Relaxed structures: PtSe2 on Mo0.75W0.25Te2

In the stack, the two sheets are strained by up to about 3% to share a cell.

The stack (Mo21Pt25Se50Te56W7), relaxed in r2SCAN+rVV10:
159
Lattice="18.5967 0 0 9.2984 16.1052 0 0 0 23.8945" pbc="T T F"
Te 3.985 0.768 6.991
Te 13.281 0.766 6.99
Te 9.964 1.916 6.99
Te 19.261 1.917 6.989
Te 6.64 3.067 6.991
Te 15.941 3.07 6.99
Te 3.322 4.217 6.99
Te 12.619 4.218 6.988
Te 9.299 5.371 6.991
Te 18.594 5.368 6.99
Te 5.978 6.518 6.988
Te 15.277 6.517 6.991
Te 11.952 7.669 6.991
Te 21.254 7.671 6.99
Te 8.635 8.818 6.99
Te 17.932 8.82 6.989
Te 14.613 9.972 6.99
Te 23.908 9.97 6.991
Te 11.291 11.12 6.988
Te 20.591 11.119 6.991
Te 7.97 12.273 6.99
Te 17.266 12.27 6.991
Te 13.949 13.419 6.99
Te 23.246 13.421 6.988
Te 10.625 14.571 6.99
Te 19.926 14.573 6.99
Te 16.604 15.722 6.989
Te 25.904 15.72 6.991
Mo 0.001 0.003 8.799
Mo 9.294 0.001 8.796
Mo 5.979 1.148 8.798
W 15.277 1.15 8.798
Mo 2.652 2.298 8.797
Mo 11.957 2.304 8.795
Mo 17.935 3.449 8.798
W 8.634 3.453 8.798
Mo 5.314 4.603 8.797
Mo 14.61 4.601 8.797
Mo 11.293 5.749 8.798
W 20.588 5.753 8.795
Mo 7.967 6.902 8.799
Mo 17.269 6.907 8.797
Mo 4.654 8.05 8.796
W 13.946 8.051 8.798
Mo 10.626 9.205 8.796
Mo 19.922 9.203 8.797
W 7.307 10.354 8.798
Mo 16.606 10.351 8.798
Mo 13.281 11.502 8.795
Mo 22.583 11.506 8.798
Mo 9.964 12.654 8.795
W 19.26 12.653 8.799
Mo 15.943 13.808 8.798
Mo 25.234 13.804 8.798
W 12.621 14.954 8.798
Mo 21.918 14.951 8.795
Te 3.987 0.768 10.61
Te 13.281 0.762 10.596
Te 9.966 1.92 10.599
Te 19.26 1.919 10.61
Te 6.638 3.065 10.609
Te 15.941 3.069 10.608
Te 3.317 4.214 10.599
Te 12.625 4.217 10.606
Te 9.301 5.371 10.609
Te 18.592 5.374 10.601
Te 5.977 6.514 10.606
Te 15.277 6.517 10.611
Te 11.95 7.668 10.606
Te 21.259 7.671 10.596
Te 8.633 8.821 10.607
Te 17.934 8.821 10.609
Te 14.609 9.967 10.604
Te 23.911 9.969 10.609
Te 11.289 11.122 10.596
Te 20.593 11.119 10.608
Te 7.97 12.276 10.607
Te 17.265 12.27 10.609
Te 13.953 13.416 10.601
Te 23.243 13.418 10.609
Te 10.63 14.572 10.603
Te 19.921 14.576 10.601
Te 16.603 15.725 10.611
Te 25.903 15.717 10.608
Se 2.173 1.243 14.253
Se 5.889 1.243 14.252
Se 9.604 1.238 14.261
Se 13.328 1.249 14.264
Se 17.047 1.246 14.253
Se 4.035 4.465 14.261
Se 7.747 4.464 14.253
Se 11.465 4.465 14.256
Se 15.185 4.468 14.253
Se 18.908 4.46 14.259
Se 5.889 7.692 14.257
Se 9.611 7.684 14.254
Se 13.333 7.685 14.255
Se 17.044 7.682 14.254
Se 20.762 7.686 14.264
Se 7.746 10.904 14.254
Se 11.47 10.904 14.265
Se 15.189 10.911 14.257
Se 18.906 10.906 14.253
Se 22.626 10.909 14.253
Se 9.603 14.125 14.258
Se 13.325 14.133 14.259
Se 17.047 14.129 14.254
Se 20.772 14.125 14.259
Se 24.488 14.127 14.255
Pt 0.31 0.171 15.565
Pt 4.029 0.171 15.568
Pt 7.748 0.17 15.569
Pt 11.468 0.17 15.569
Pt 15.188 0.169 15.567
Pt 2.17 3.391 15.568
Pt 5.89 3.39 15.567
Pt 9.608 3.392 15.567
Pt 13.328 3.392 15.569
Pt 17.047 3.391 15.566
Pt 4.03 6.612 15.569
Pt 7.749 6.612 15.565
Pt 11.468 6.613 15.566
Pt 15.187 6.612 15.568
Pt 18.906 6.612 15.568
Pt 5.889 9.833 15.568
Pt 9.608 9.832 15.567
Pt 13.328 9.833 15.569
Pt 17.048 9.833 15.565
Pt 20.766 9.835 15.567
Pt 7.749 13.054 15.567
Pt 11.468 13.054 15.569
Pt 15.188 13.055 15.567
Pt 18.906 13.054 15.565
Pt 22.626 13.053 15.569
Se 4.03 2.318 16.881
Se 7.749 2.316 16.881
Se 11.468 2.317 16.88
Se 15.187 2.318 16.88
Se 18.906 2.318 16.879
Se 5.889 5.538 16.88
Se 9.609 5.539 16.879
Se 13.327 5.539 16.881
Se 17.046 5.538 16.881
Se 20.767 5.538 16.879
Se 7.748 8.759 16.88
Se 11.468 8.76 16.88
Se 15.189 8.759 16.881
Se 18.907 8.759 16.88
Se 22.626 8.761 16.88
Se 9.609 11.979 16.88
Se 13.328 11.981 16.88
Se 17.047 11.98 16.879
Se 20.767 11.982 16.88
Se 24.486 11.98 16.882
Se 11.468 15.202 16.88
Se 15.186 15.202 16.881
Se 18.907 15.202 16.879
Se 22.626 15.201 16.88
Se 26.346 15.201 16.88
